Relaxed crystal structures

Mg8V5O16 (P-1), relaxed in r2SCAN+U:
{"group": "P-1", "cell": {"a": 5.936, "b": 5.977, "c": 9.734, "alpha": 97.33, "beta": 90.41, "gamma": 119.63}, "sites": [["Mg", "1a", 0, 0, 0], ["Mg", "1d", 0.5, 0, 0], ["Mg", "2i", 0.1438, 0.2649, 0.7619], ["Mg", "2i", 0.2612, 0.5045, 0.5008], ["Mg", "2i", 0.3811, 0.7434, 0.2409], ["V", "1c", 0, 0.5, 0], ["V", "2i", 0.1208, 0.748, 0.7484], ["V", "2i", 0.2453, 0.0031, 0.4903], ["O", "2i", 0.0542, 0.1256, 0.38], ["O", "2i", 0.0661, 0.6344, 0.3766], ["O", "2i", 0.1541, 0.3796, 0.1241], ["O", "2i", 0.1711, 0.843, 0.1154], ["O", "2i", 0.276, 0.6252, 0.8744], ["O", "2i", 0.2991, 0.0989, 0.8666], ["O", "2i", 0.415, 0.8782, 0.6152], ["O", "2i", 0.4193, 0.3405, 0.6123]]}
